Relaxed crystal structures

FeIr (Pm-3m), relaxed in PBE:
{"group": "Pm-3m", "cell": {"a": 2.998}, "sites": [["Fe", "1a", 0, 0, 0], ["Ir", "1b", 0.5, 0.5, 0.5]]}
